Relaxed point defects in InBiO4 (P2/c)

Each is one defect in a periodic cell, named by the atoms that it adds and removes. Nearby atoms may have rearranged, and its site needn't be the most stable one. Unless it was free, the lattice is the bulk crystal's, which may come from another functional.

O in place of one Bi atom (Bi11In12O49, charge -1, atomic moments summing to 1.7 μB), loosely relaxed in r2SCAN:
72
Lattice="5.0706 -5.8766 -5.4231 5.0706 5.8766 -5.4231 4.698 0 10.7573" pbc="T T T"
O 8.721 0.409 -7.679
Bi 10.133 -1.062 -6.865
In 7.537 1.959 -6.735
O 6.461 -2.299 -5.94
O 6.218 0.55 -5.788
O 11.132 0.607 -5.835
O 6.324 3.47 -5.792
O 8.942 -0.602 -5.094
O 8.661 2.352 -4.955
In 7.525 -1.858 -4.175
O 5.029 -4.145 -4.082
Bi 9.975 1.024 -4.094
Bi 5.053 1.052 -4.071
In 7.452 4.049 -4.072
O 5.894 -3.396 -3.338
O 6.161 -0.58 -3.124
O 11.076 -0.602 -3.121
O 6.332 2.365 -3.131
O 6.311 5.388 -2.939
O 8.507 -2.41 -2.374
O 8.76 0.513 -2.385
O 3.88 0.56 -2.362
O 3.695 3.5 -2.298
O 8.692 3.491 -2.331
O 3.61 -2.299 -2.216
In 7.413 -4.068 -1.469
Bi 9.859 -1.095 -1.425
Bi 4.992 -1.026 -1.377
In 2.456 1.875 -1.394
In 7.471 1.929 -1.381
O 6.281 -2.404 -0.541
O 11.146 -2.398 -0.502
O 1.316 0.435 -0.452
O 10.965 0.57 -0.479
O 6.11 0.569 -0.418
O 6.276 3.489 -0.402
O 13.478 -0.486 0.137
O 8.544 -3.575 0.318
O 8.728 -0.615 0.332
O 3.879 -0.619 0.387
O 3.532 2.285 0.45
O 8.594 2.34 0.387
In 12.385 -1.862 1.238
In 7.389 -2.004 1.294
Bi 4.925 1.028 1.314
Bi 9.879 1.015 1.285
In 7.43 3.97 1.332
O 11.174 -3.516 2.129
O 11.268 2.283 2.133
O 10.947 -0.602 2.242
O 6.22 2.342 2.227
O 6.227 -3.572 2.268
O 6.074 -0.604 2.268
O 8.682 -5.268 2.964
O 8.695 0.578 3.02
O 8.499 -2.394 3.126
O 3.799 0.563 3.051
O 8.562 3.538 3.075
Bi 4.928 -1.088 4.008
Bi 9.785 -1.029 3.984
In 7.348 1.947 3.991
In 7.375 -4.066 4.059
Bi 9.776 4.934 4.11
O 6.278 -2.406 4.956
O 6.017 0.528 4.957
O 3.691 -0.593 5.686
O 8.629 -0.571 5.727
O 8.436 2.339 5.774
O 8.869 -3.387 5.933
Bi 4.805 1.021 6.675
In 7.247 -1.839 6.763
O 5.824 -0.593 7.644

O in place of one Bi atom (Bi11In12O49, charge -3), loosely relaxed in r2SCAN:
72
Lattice="5.0706 -5.8766 -5.4231 5.0706 5.8766 -5.4231 4.698 0 10.7573" pbc="T T T"
O 8.706 0.384 -7.663
Bi 10.042 -0.949 -6.882
In 7.608 1.874 -6.747
O 6.485 -2.288 -5.966
O 6.194 0.553 -5.784
O 6.325 3.448 -5.815
O 11.151 0.595 -5.731
O 8.935 -0.607 -4.999
O 8.663 2.353 -4.945
In 7.506 -1.879 -4.17
O 5.045 -4.146 -4.079
Bi 5.04 1.077 -4.076
In 7.428 4.097 -4.1
Bi 9.951 1.033 -4.029
O 5.891 -3.35 -3.295
O 6.329 2.394 -3.166
O 6.16 -0.558 -3.137
O 11.06 -0.603 -3.066
O 6.446 5.458 -2.826
O 8.471 -2.443 -2.372
O 3.885 0.551 -2.37
O 8.705 3.479 -2.369
O 8.725 0.528 -2.338
O 3.757 3.446 -2.341
O 3.596 -2.289 -2.187
In 7.338 -4.164 -1.552
Bi 9.808 -1.13 -1.384
Bi 5.014 -1.036 -1.385
In 2.473 1.875 -1.408
In 7.437 2 -1.398
O 6.275 -2.427 -0.544
O 11.147 -2.396 -0.452
O 1.366 0.391 -0.492
O 6.101 0.602 -0.458
O 10.893 0.585 -0.468
O 6.212 3.548 -0.433
O 13.403 -0.417 0.004
O 8.542 -3.594 0.264
O 3.917 -0.642 0.396
O 8.67 -0.62 0.365
O 8.552 2.369 0.381
O 3.502 2.247 0.468
In 7.391 -2.082 1.301
In 12.422 -1.777 1.281
Bi 4.954 1.032 1.301
Bi 9.823 1.032 1.303
In 7.389 4.025 1.3
O 11.187 -3.525 2.124
O 11.276 2.247 2.135
O 6.108 -0.621 2.236
O 10.859 -0.642 2.206
O 6.226 2.369 2.222
O 6.237 -3.593 2.339
O 8.694 -5.286 2.906
O 8.569 3.545 3.032
O 8.505 -2.428 3.146
O 3.885 0.582 3.071
O 8.675 0.6 3.061
Bi 4.974 -1.131 3.987
Bi 9.766 -1.036 3.988
In 7.341 2.001 4.001
Bi 9.805 4.927 4.06
In 7.442 -4.165 4.154
O 6.054 0.528 4.94
O 6.31 -2.444 4.974
O 3.724 -0.606 5.668
O 8.62 -0.559 5.741
O 8.45 2.395 5.769
O 8.891 -3.352 5.9
Bi 4.828 1.032 6.632
In 7.274 -1.88 6.773
O 5.848 -0.604 7.604

O in place of one Bi atom (Bi11In12O49, charge +2, atomic moments summing to 2.4 μB), loosely relaxed in r2SCAN:
72
Lattice="5.0706 -5.8766 -5.4231 5.0706 5.8766 -5.4231 4.698 0 10.7573" pbc="T T T"
O 8.825 0.399 -7.867
Bi 10.075 -1.046 -6.813
In 7.578 1.892 -6.805
O 6.424 -2.334 -5.909
O 11.136 0.596 -5.895
O 6.223 0.57 -5.799
O 6.386 3.532 -5.849
O 8.893 -0.558 -5.11
O 8.706 2.316 -5.042
In 7.507 -1.825 -4.155
Bi 10.004 1.018 -4.111
Bi 5.038 1.063 -4.083
In 7.576 3.906 -4.114
O 5.048 -4.164 -4.033
O 5.91 -3.414 -3.313
O 11.098 -0.601 -3.162
O 6.334 2.376 -3.158
O 6.164 -0.54 -3.111
O 6.388 5.394 -3.01
O 8.531 -2.379 -2.372
O 8.819 0.541 -2.385
O 3.852 0.567 -2.368
O 3.71 3.526 -2.324
O 8.649 3.494 -2.3
O 3.649 -2.326 -2.243
In 7.453 -3.974 -1.398
Bi 9.903 -1.089 -1.448
Bi 4.987 -1.012 -1.383
In 2.517 1.908 -1.361
In 7.45 1.879 -1.393
O 6.282 -2.365 -0.509
O 11.186 -2.401 -0.524
O 6.254 3.494 -0.461
O 11.117 0.502 -0.442
O 6.076 0.57 -0.389
O 1.271 0.398 -0.307
O 13.48 -0.481 0.197
O 3.772 -0.565 0.325
O 8.78 -0.595 0.305
O 8.557 -3.536 0.387
O 8.598 2.328 0.356
O 3.519 2.32 0.466
In 12.27 -1.967 1.278
In 7.39 -1.91 1.304
Bi 4.874 1.021 1.335
Bi 9.9 1.021 1.265
In 7.386 3.913 1.294
O 11.261 2.315 2.132
O 11.151 -3.565 2.211
O 6.217 -3.535 2.224
O 6.176 2.331 2.238
O 6.003 -0.593 2.296
O 11.002 -0.571 2.272
O 8.696 0.561 2.984
O 8.722 -5.275 3.09
O 8.495 -2.373 3.12
O 3.684 0.523 3.06
O 8.51 3.486 3.052
In 7.321 -3.98 4.003
Bi 4.878 -1.086 4.047
Bi 9.794 -1.015 3.982
In 7.321 1.871 3.987
Bi 9.764 4.813 3.986
O 6.243 -2.389 4.977
O 5.971 0.528 4.998
O 8.619 -0.548 5.711
O 8.451 2.384 5.744
O 3.674 -0.598 5.757
O 8.882 -3.436 5.995
Bi 4.772 1.015 6.716
In 7.268 -1.818 6.759
O 5.868 -0.572 7.706

O in place of one Bi atom (Bi11In12O49, charge -2, atomic moments summing to 0.9 μB), loosely relaxed in r2SCAN:
72
Lattice="5.0706 -5.8766 -5.4231 5.0706 5.8766 -5.4231 4.698 0 10.7573" pbc="T T T"
O 8.753 0.43 -7.657
Bi 10.048 -0.956 -6.895
In 7.612 1.887 -6.743
O 6.483 -2.281 -5.954
O 6.195 0.557 -5.788
O 6.334 3.446 -5.813
O 11.16 0.594 -5.747
O 8.954 -0.606 -4.998
O 8.673 2.363 -4.935
In 7.522 -1.865 -4.165
O 5.043 -4.164 -4.08
Bi 5.04 1.063 -4.077
In 7.437 4.061 -4.083
Bi 9.965 1.028 -4.047
O 5.898 -3.4 -3.335
O 6.348 2.357 -3.161
O 6.157 -0.581 -3.13
O 11.075 -0.594 -3.058
O 6.409 5.416 -2.87
O 8.491 -2.432 -2.36
O 3.884 0.555 -2.366
O 8.742 0.527 -2.336
O 3.748 3.445 -2.342
O 8.714 3.483 -2.342
O 3.598 -2.282 -2.201
In 7.369 -4.129 -1.498
Bi 9.825 -1.105 -1.396
Bi 5.001 -1.029 -1.382
In 2.469 1.888 -1.413
In 7.436 1.985 -1.38
O 6.277 -2.413 -0.545
O 11.137 -2.393 -0.48
O 1.324 0.435 -0.498
O 10.936 0.573 -0.456
O 6.103 0.586 -0.429
O 6.225 3.549 -0.436
O 13.443 -0.46 0.051
O 8.539 -3.583 0.291
O 8.695 -0.616 0.348
O 3.888 -0.622 0.388
O 8.563 2.355 0.392
O 3.514 2.27 0.459
In 7.389 -2.041 1.301
In 12.413 -1.816 1.263
Bi 4.929 1.03 1.307
Bi 9.851 1.029 1.297
In 7.389 4.008 1.301
O 11.177 -3.514 2.114
O 11.265 2.27 2.143
O 10.892 -0.622 2.214
O 6.216 2.355 2.213
O 6.241 -3.583 2.312
O 6.085 -0.615 2.255
O 8.688 -5.284 2.927
O 8.675 0.587 3.032
O 8.555 3.549 3.038
O 8.501 -2.413 3.146
O 3.841 0.571 3.058
Bi 4.954 -1.105 3.998
Bi 9.778 -1.028 3.983
In 7.343 1.985 3.984
In 7.41 -4.129 4.1
Bi 9.802 4.92 4.075
O 6.035 0.528 4.94
O 6.288 -2.432 4.962
O 3.705 -0.594 5.662
O 8.624 -0.581 5.732
O 8.433 2.359 5.764
O 8.881 -3.402 5.937
Bi 4.813 1.027 6.651
In 7.257 -1.864 6.767
O 5.828 -0.603 7.603

O in place of one In atom (Bi12In11O49, charge +1, atomic moments summing to 1.7 μB), loosely relaxed in r2SCAN:
72
Lattice="5.0706 -5.8766 -5.4231 5.0706 5.8766 -5.4231 4.698 0 10.7573" pbc="T T T"
O 8.943 0.63 -7.83
Bi 10.036 -0.97 -6.771
In 7.59 1.904 -6.76
O 6.234 -2.507 -5.901
O 11.204 0.628 -5.857
O 6.207 0.548 -5.818
O 6.365 3.507 -5.829
O 8.825 -0.42 -5.173
O 8.771 2.486 -5.068
Bi 4.989 -4.86 -4.158
Bi 4.999 1.072 -4.156
Bi 9.946 1.039 -4.14
In 7.484 3.964 -4.059
O 6.838 -2.078 -3.613
O 6.421 2.201 -3.22
O 6.299 -3.31 -3.099
O 6.144 -0.99 -3.134
O 11.116 -0.513 -3.13
O 6.165 5.391 -3.112
O 4.012 0.514 -2.375
O 8.785 0.564 -2.369
O 8.808 -2.487 -2.316
O 3.662 -2.35 -2.29
O 8.596 3.535 -2.3
O 3.727 3.551 -2.313
Bi 9.941 -0.975 -1.406
In 7.443 1.9 -1.354
In 7.55 -3.968 -1.303
In 2.64 1.899 -1.344
Bi 4.907 -1.121 -1.234
O 6.39 -2.317 -0.496
O 11.229 -2.298 -0.492
O 6.278 3.551 -0.499
O 6.073 0.522 -0.417
O 1.153 0.59 -0.408
O 11.052 0.603 -0.417
O 13.68 -0.578 0.259
O 8.754 -0.531 0.327
O 8.642 -3.469 0.439
O 3.724 -0.537 0.378
O 3.62 2.362 0.405
O 8.545 2.372 0.394
In 7.385 -1.867 1.318
In 12.32 -1.891 1.29
Bi 4.884 1.102 1.315
Bi 9.851 1.078 1.292
In 7.37 4.01 1.287
O 6.178 -3.508 2.197
O 6.205 2.389 2.22
O 11.155 2.362 2.224
O 11.22 -3.538 2.259
O 5.991 -0.537 2.266
O 10.968 -0.546 2.273
O 8.702 -5.296 3.023
O 3.719 0.587 3.046
O 8.651 0.597 3.012
O 8.507 3.534 3.043
O 8.478 -2.33 3.078
In 7.291 -3.961 3.951
Bi 4.836 -1.009 4.008
Bi 9.749 -0.989 3.952
In 7.281 1.955 3.976
Bi 9.803 4.825 3.965
O 6.134 -2.332 4.911
O 5.971 0.591 4.986
O 8.432 -3.493 5.724
O 8.635 -0.577 5.73
O 8.41 2.378 5.743
O 3.685 -0.529 5.75
In 7.243 -1.92 6.688
Bi 4.832 1.043 6.743
O 5.949 -0.556 7.698

O in place of one In atom (Bi12In11O49, charge -1), loosely relaxed in r2SCAN:
72
Lattice="5.0706 -5.8766 -5.4231 5.0706 5.8766 -5.4231 4.698 0 10.7573" pbc="T T T"
O 8.936 0.605 -7.815
Bi 10.081 -1.009 -6.782
In 7.596 1.916 -6.773
O 11.211 0.681 -5.951
O 6.399 3.524 -5.861
O 6.2 0.585 -5.817
O 6.325 -2.584 -5.642
O 8.922 -0.52 -5.141
O 8.662 2.347 -4.988
O 6.842 -2.412 -4.367
Bi 4.938 -4.923 -4.157
Bi 9.999 0.995 -4.163
In 7.536 3.989 -4.094
Bi 5.1 1.034 -4.029
O 6.15 -3.264 -3.385
O 11.156 -0.558 -3.134
O 6.289 2.474 -3.133
O 6.163 5.382 -3.136
O 6.243 -0.352 -2.951
O 3.809 0.539 -2.381
O 8.683 -2.373 -2.341
O 3.691 -2.34 -2.279
O 8.926 0.652 -2.336
O 8.643 3.553 -2.323
O 3.631 3.591 -2.237
In 7.528 -3.847 -1.435
Bi 9.912 -1.068 -1.441
Bi 5.011 -0.991 -1.398
In 7.451 1.886 -1.424
In 2.62 1.853 -1.312
O 6.279 -2.352 -0.494
O 11.244 -2.354 -0.47
O 6.383 3.586 -0.518
O 1.15 0.543 -0.377
O 11.068 0.523 -0.413
O 6.183 0.53 -0.342
O 3.83 -0.584 0.336
O 8.777 -0.594 0.347
O 13.672 -0.649 0.258
O 3.852 2.324 0.275
O 8.598 -3.506 0.408
O 8.589 2.344 0.366
In 12.309 -1.955 1.307
In 7.371 -1.896 1.293
Bi 4.955 1.042 1.326
Bi 9.861 1.016 1.285
In 7.393 3.939 1.308
O 6.21 -3.534 2.177
O 11.161 2.333 2.205
O 11.127 -3.505 2.338
O 6.029 -0.567 2.328
O 10.983 -0.579 2.298
O 6.267 2.334 2.254
O 3.718 0.589 3.032
O 8.671 0.568 3.027
O 8.696 -5.304 3.052
O 8.47 -2.354 3.083
O 8.531 3.504 3.07
In 7.25 -3.975 3.964
Bi 4.825 -1.007 4.047
Bi 9.749 -1.01 4.008
In 7.34 1.922 4.032
Bi 9.814 4.817 3.958
O 6.14 -2.332 4.928
O 5.962 0.589 5.014
O 8.397 -3.553 5.725
O 3.688 -0.558 5.793
O 8.645 -0.593 5.775
O 8.433 2.297 5.83
In 7.264 -1.929 6.708
Bi 4.798 1.06 6.754
O 5.915 -0.569 7.675

O in place of one In atom (Bi12In11O49, charge +2, atomic moments summing to 0.9 μB), loosely relaxed in r2SCAN:
72
Lattice="5.0706 -5.8766 -5.4231 5.0706 5.8766 -5.4231 4.698 0 10.7573" pbc="T T T"
O 8.935 0.67 -7.854
Bi 9.972 -0.934 -6.802
In 7.571 1.915 -6.749
O 11.204 0.575 -5.854
O 6.301 -2.474 -5.85
O 6.185 0.584 -5.813
O 6.376 3.532 -5.822
O 8.777 -0.361 -5.201
O 8.784 2.536 -5.063
Bi 4.986 -4.837 -4.192
Bi 4.986 1.089 -4.153
Bi 9.937 1.051 -4.15
In 7.466 3.983 -4.045
O 6.894 -2.067 -3.632
O 6.379 -3.336 -3.165
O 11.095 -0.529 -3.152
O 6.419 2.2 -3.212
O 6.193 -1.024 -3.141
O 6.154 5.421 -3.103
O 8.776 0.551 -2.379
O 3.718 3.561 -2.354
O 8.769 -2.475 -2.336
O 3.668 -2.355 -2.296
O 4.024 0.543 -2.34
O 8.482 3.591 -2.224
Bi 9.967 -0.942 -1.399
In 7.43 1.861 -1.357
In 2.58 1.96 -1.373
In 7.507 -4.004 -1.308
Bi 4.883 -1.129 -1.223
O 6.366 -2.341 -0.495
O 11.204 -2.322 -0.522
O 6.121 0.461 -0.389
O 1.185 0.6 -0.403
O 11.056 0.615 -0.4
O 6.084 3.448 -0.437
O 13.689 -0.563 0.239
O 8.758 -0.538 0.318
O 3.928 2.488 0.266
O 8.627 -3.486 0.398
O 3.709 -0.469 0.395
O 8.509 2.35 0.399
In 7.415 -1.899 1.317
In 12.298 -1.867 1.253
Bi 4.985 1.02 1.345
Bi 9.846 1.071 1.324
In 7.367 3.991 1.303
O 6.159 -3.511 2.207
O 11.191 -3.511 2.216
O 11.135 2.387 2.234
O 6.002 -0.606 2.298
O 10.985 -0.538 2.277
O 6.206 2.374 2.256
O 8.697 -5.308 3.011
O 8.66 0.545 3.031
O 3.744 0.611 3.03
O 8.493 -2.347 3.078
O 8.507 3.523 3.053
In 7.299 -3.959 3.951
Bi 9.81 -1.053 3.985
Bi 4.822 -1.034 4.043
In 7.319 1.919 3.994
Bi 9.81 4.827 3.956
O 6.117 -2.354 4.925
O 5.964 0.568 4.986
O 8.415 -3.482 5.73
O 8.662 -0.586 5.757
O 3.65 -0.538 5.75
O 8.398 2.392 5.754
In 7.238 -1.912 6.686
Bi 4.82 1.045 6.733
O 5.953 -0.539 7.696

Bi in place of one O atom (Bi13In12O47, charge +1), loosely relaxed in r2SCAN:
72
Lattice="5.0706 -5.8766 -5.4231 5.0706 5.8766 -5.4231 4.698 0 10.7573" pbc="T T T"
O 8.646 0.261 -7.653
Bi 10.136 -1.124 -6.865
In 7.409 1.797 -6.785
O 11.203 0.627 -6.07
O 6.541 3.598 -5.946
O 6.446 -2.35 -5.731
O 6.233 0.452 -5.642
O 8.802 2.353 -5.195
O 9.085 -0.59 -5.094
Bi 10.12 1.062 -4.25
In 7.553 -1.473 -4.101
In 7.565 3.66 -4.08
Bi 4.931 0.968 -3.965
Bi 4.416 -4.49 -3.863
O 11.243 -0.451 -3.183
O 6.433 2.129 -3.161
O 6.21 5.048 -3.194
O 5.934 -0.756 -3.083
O 3.699 -2.776 -2.59
O 8.816 0.516 -2.577
O 8.557 -2.308 -2.393
O 3.824 3.404 -2.359
O 3.735 0.529 -2.335
O 8.616 3.546 -2.256
Bi 9.983 -1.018 -1.517
In 7.567 1.845 -1.383
In 2.525 2.001 -1.436
Bi 4.76 -1.275 -1.291
In 7.732 -3.855 -1.078
O 11.255 -2.29 -0.521
O 6.137 0.519 -0.505
O 10.962 0.613 -0.521
O 6.388 -2.437 -0.44
O 1.251 0.629 -0.394
O 6.258 3.429 -0.379
O 8.719 -0.54 0.184
O 13.585 -0.453 0.308
O 3.639 2.333 0.47
O 8.457 2.262 0.486
O 8.746 -3.421 0.611
O 3.664 -0.375 0.793
Bi 5.295 1.205 1.203
In 12.358 -1.876 1.29
In 7.422 -1.804 1.291
Bi 9.821 0.938 1.278
In 7.521 4.022 1.32
Bi 2.201 0.956 1.559
O 11.204 2.186 2.085
O 11.199 -3.479 2.179
O 6.154 -3.412 2.158
O 10.871 -0.677 2.265
O 6.106 -0.439 2.28
O 6.224 2.561 2.372
O 8.756 -5.241 3.081
O 8.426 -2.268 3.074
O 8.726 0.601 3.085
O 3.857 0.775 3.128
O 8.601 3.575 3.116
In 7.215 -3.956 3.865
Bi 4.851 -0.94 3.973
Bi 9.748 -1.078 4.063
In 7.414 1.958 4.068
Bi 9.789 4.92 4.123
O 5.968 -2.343 4.883
O 5.997 0.618 5.008
O 8.247 -3.304 5.5
O 8.509 -0.523 5.703
O 3.657 -0.445 5.716
O 8.568 2.437 5.775
In 7.104 -1.888 6.625
Bi 4.886 1.005 6.789
O 5.882 -0.619 7.742

Bi in place of one O atom (Bi13In12O47, charge +3), loosely relaxed in r2SCAN:
72
Lattice="5.0706 -5.8766 -5.4231 5.0706 5.8766 -5.4231 4.698 0 10.7573" pbc="T T T"
O 8.749 0.333 -7.878
In 7.351 1.579 -6.852
Bi 9.975 -1.056 -6.822
O 6.547 -2.384 -6.053
O 6.748 3.716 -6.021
O 10.97 0.702 -5.932
O 6.089 0.494 -5.618
O 8.795 -0.562 -5.059
O 8.641 2.394 -5.141
In 7.739 -2.259 -4.361
Bi 4.954 -4.752 -4.074
Bi 9.927 1.051 -4.121
Bi 4.717 1.244 -4.046
In 7.275 3.899 -3.917
O 6.417 -3.486 -3.227
O 11.056 -0.496 -3.138
O 6.488 2.084 -3.109
O 6.1 5.385 -3.066
O 3.712 -2.879 -2.554
O 3.879 3.29 -2.436
O 8.714 3.623 -2.379
O 8.42 -2.09 -2.271
O 8.723 0.603 -2.282
Bi 6.725 -0.539 -2.094
O 4.024 0.142 -2.106
In 2.532 1.715 -1.475
In 7.431 -4.035 -1.42
Bi 10.033 -1.013 -1.367
In 7.627 2.266 -1.247
Bi 4.006 -1.678 -0.959
O 6.124 -2.087 -0.633
O 11.188 -2.361 -0.424
O 1.127 0.598 -0.36
O 11.009 0.612 -0.411
O 6.386 0.722 -0.419
O 6.343 3.736 -0.434
O 8.695 -0.586 0.25
O 3.857 2.219 0.157
O 8.528 -3.493 0.294
O 13.666 -0.475 0.253
O 8.636 2.472 0.527
O 3.7 -0.568 0.731
In 7.397 -1.953 1.275
In 12.355 -1.792 1.324
Bi 5.088 1.013 1.273
Bi 9.763 0.968 1.34
In 7.439 4.116 1.348
O 6.169 -3.511 2.152
O 6.145 -0.535 2.248
O 11.052 2.296 2.2
O 6.143 2.496 2.231
O 10.899 -0.591 2.337
O 8.68 -5.294 2.945
O 8.577 -2.434 2.979
O 3.879 0.729 3.04
O 8.643 0.559 3.102
O 8.491 3.617 3.071
In 7.304 -3.973 3.932
Bi 4.916 -0.92 3.975
In 7.314 2 3.963
Bi 9.8 4.889 3.99
Bi 9.704 -1.109 4.094
O 6.149 -2.322 4.808
O 6.043 0.605 4.989
O 8.599 2.698 5.528
O 8.491 -3.426 5.616
O 3.673 -0.467 5.663
O 8.619 -0.67 5.872
In 7.124 -2.003 6.65
Bi 4.796 1.081 6.671
O 6.348 2.204 7.438
O 5.927 -0.556 7.69

Bi in place of one O atom (Bi13In12O47, charge +5), loosely relaxed in r2SCAN:
72
Lattice="5.0706 -5.8766 -5.4231 5.0706 5.8766 -5.4231 4.698 0 10.7573" pbc="T T T"
O 9.009 0.707 -7.807
O 8.68 -2.272 -7.583
Bi 10.18 -0.98 -6.932
In 7.717 2.019 -6.627
O 6.379 0.513 -5.859
O 11.201 0.708 -5.946
O 6.448 3.532 -5.853
O 6.441 -2.446 -5.635
O 8.993 -0.397 -5.217
O 8.844 2.503 -4.958
Bi 5.888 -4.271 -4.092
In 7.828 -1.632 -4.103
Bi 5.161 0.949 -4.13
Bi 10.099 1.105 -4.133
In 7.559 4.039 -4.075
O 6.323 2.387 -3.227
O 6.251 5.437 -3.179
O 6.257 -0.631 -3.116
O 11.126 -0.503 -3.105
O 3.839 -2.397 -2.366
O 3.933 0.504 -2.428
O 8.858 0.593 -2.412
O 8.72 -2.361 -2.325
O 8.638 3.574 -2.3
In 7.414 1.944 -1.472
Bi 5.061 -1.029 -1.363
Bi 9.949 -0.973 -1.373
In 2.688 1.8 -1.314
In 7.743 -3.953 -1.161
O 11.363 -2.247 -0.604
O 6.454 -2.303 -0.538
O 1.159 0.538 -0.434
O 6.096 0.625 -0.422
O 6.18 3.522 -0.445
O 11.091 0.731 -0.308
O 8.616 2.62 0.177
O 3.818 -0.509 0.294
O 8.723 -0.379 0.303
O 13.693 -0.917 0.448
O 8.8 -3.379 0.516
O 3.301 2.178 0.717
In 12.338 -2.422 1.293
In 7.456 -1.798 1.318
Bi 12.538 0.578 1.25
Bi 4.95 1.009 1.347
In 7.344 4.055 1.299
Bi 9.501 1.305 1.379
O 11.066 -0.701 2.082
O 11.32 2.12 2.139
O 6.353 2.291 2.125
O 6.305 -3.439 2.169
O 6.063 -0.544 2.343
O 11.133 -3.659 2.4
O 8.675 3.343 2.922
O 8.618 -5.404 3.101
O 8.643 -2.313 3.059
O 8.724 0.48 3.08
O 3.781 0.591 3.082
In 7.38 -3.806 3.894
Bi 9.994 -1.105 3.988
In 7.278 1.847 3.967
Bi 9.783 4.779 4.028
Bi 4.87 -1.037 4.076
O 6.245 -2.308 4.978
O 5.982 0.56 5.078
O 8.786 -0.656 5.672
O 3.583 -0.443 5.718
O 8.514 2.172 5.669
O 8.521 -3.742 5.798
In 7.356 -1.779 6.712
Bi 4.783 0.949 6.822
O 5.862 -0.685 7.702

Bi in place of one O atom (Bi13In12O47, charge +2, atomic moments summing to 0.9 μB), loosely relaxed in r2SCAN:
72
Lattice="5.0706 -5.8766 -5.4231 5.0706 5.8766 -5.4231 4.698 0 10.7573" pbc="T T T"
O 8.654 0.264 -7.628
Bi 10.142 -1.142 -6.857
In 7.415 1.796 -6.758
O 11.213 0.633 -6.077
O 6.528 3.594 -5.94
O 6.447 -2.346 -5.727
O 6.248 0.442 -5.613
O 8.802 2.335 -5.172
O 9.107 -0.608 -5.083
Bi 10.132 1.051 -4.239
In 7.556 -1.46 -4.1
In 7.551 3.621 -4.072
Bi 4.928 0.976 -3.958
Bi 4.405 -4.506 -3.869
O 11.246 -0.459 -3.172
O 6.188 5.018 -3.21
O 5.936 -0.748 -3.075
O 6.418 2.12 -3.126
O 8.808 0.495 -2.58
O 3.721 -2.676 -2.518
O 8.545 -2.32 -2.392
O 3.815 3.397 -2.351
O 3.736 0.49 -2.296
O 8.606 3.553 -2.25
Bi 9.982 -1.03 -1.509
In 7.59 1.83 -1.371
In 2.509 2.01 -1.439
Bi 4.787 -1.215 -1.291
In 7.705 -3.853 -1.115
O 6.337 -2.406 -0.45
O 11.269 -2.283 -0.519
O 6.119 0.503 -0.508
O 10.956 0.625 -0.528
O 1.221 0.635 -0.413
O 6.255 3.405 -0.365
O 8.719 -0.53 0.185
O 13.583 -0.436 0.31
O 8.457 2.248 0.504
O 3.636 2.305 0.465
O 8.719 -3.4 0.564
O 3.674 -0.447 0.697
Bi 5.298 1.231 1.207
In 12.359 -1.871 1.295
In 7.423 -1.797 1.293
Bi 9.844 0.938 1.285
In 7.528 4.025 1.324
Bi 2.204 0.901 1.507
O 11.305 2.146 2.066
O 11.204 -3.498 2.161
O 6.164 -3.408 2.152
O 10.879 -0.679 2.273
O 6.115 -0.425 2.274
O 6.223 2.576 2.389
O 8.734 -5.24 3.069
O 8.438 -2.266 3.071
O 8.757 0.618 3.096
O 3.844 0.747 3.068
O 8.623 3.553 3.106
In 7.216 -3.933 3.879
Bi 4.854 -0.943 3.971
Bi 9.752 -1.075 4.07
In 7.42 1.954 4.078
Bi 9.783 4.916 4.108
O 5.971 -2.335 4.895
O 5.97 0.637 4.992
O 8.269 -3.259 5.515
O 8.494 -0.492 5.702
O 3.634 -0.434 5.693
O 8.568 2.441 5.79
In 7.107 -1.861 6.638
Bi 4.85 1.021 6.77
O 5.859 -0.606 7.724

Bi in place of one O atom (Bi13In12O47, charge +4, atomic moments summing to 0.9 μB), loosely relaxed in r2SCAN:
72
Lattice="5.0706 -5.8766 -5.4231 5.0706 5.8766 -5.4231 4.698 0 10.7573" pbc="T T T"
O 8.769 0.362 -7.88
In 7.353 1.584 -6.853
Bi 9.982 -1.04 -6.816
O 6.527 -2.382 -6.034
O 6.743 3.717 -6.024
O 10.975 0.706 -5.924
O 6.101 0.483 -5.61
O 8.791 -0.552 -5.062
O 8.641 2.399 -5.145
In 7.741 -2.255 -4.355
Bi 4.975 -4.771 -4.083
Bi 9.926 1.053 -4.12
Bi 4.729 1.189 -4.053
In 7.258 3.887 -3.931
O 6.405 -3.484 -3.223
O 11.054 -0.494 -3.136
O 6.457 2.054 -3.125
O 6.12 5.388 -3.059
O 3.7 -2.835 -2.556
O 3.866 3.327 -2.419
O 8.698 3.609 -2.398
O 8.424 -2.092 -2.265
O 8.722 0.612 -2.285
Bi 6.745 -0.547 -2.086
O 4.042 0.195 -2.128
In 2.531 1.742 -1.476
In 7.436 -4.045 -1.423
Bi 10.042 -1.015 -1.364
In 7.622 2.271 -1.237
Bi 4.012 -1.67 -0.963
O 6.115 -2.08 -0.632
O 11.199 -2.364 -0.421
O 1.138 0.602 -0.369
O 11.019 0.603 -0.401
O 6.395 0.723 -0.418
O 6.336 3.737 -0.428
O 8.699 -0.585 0.25
O 3.856 2.224 0.16
O 8.533 -3.484 0.287
O 13.692 -0.504 0.257
O 8.647 2.484 0.53
O 3.688 -0.555 0.7
In 7.4 -1.953 1.28
In 12.351 -1.791 1.33
Bi 5.097 1.023 1.267
Bi 9.766 0.97 1.339
In 7.447 4.119 1.362
O 6.169 -3.513 2.152
O 6.134 -0.54 2.239
O 11.047 2.3 2.208
O 6.153 2.499 2.233
O 10.914 -0.576 2.349
O 8.675 -5.3 2.934
O 8.577 -2.436 2.993
O 3.875 0.72 3.019
O 8.64 0.548 3.1
O 8.495 3.605 3.102
In 7.303 -3.982 3.933
Bi 4.902 -0.927 3.964
In 7.304 1.981 3.964
Bi 9.811 4.903 3.974
Bi 9.71 -1.104 4.083
O 6.148 -2.324 4.794
O 6.036 0.592 4.984
O 8.472 -3.456 5.643
O 8.58 2.636 5.567
O 3.665 -0.465 5.655
O 8.616 -0.671 5.874
In 7.104 -2.005 6.641
Bi 4.795 1.084 6.661
O 6.334 2.214 7.444
O 5.932 -0.549 7.681
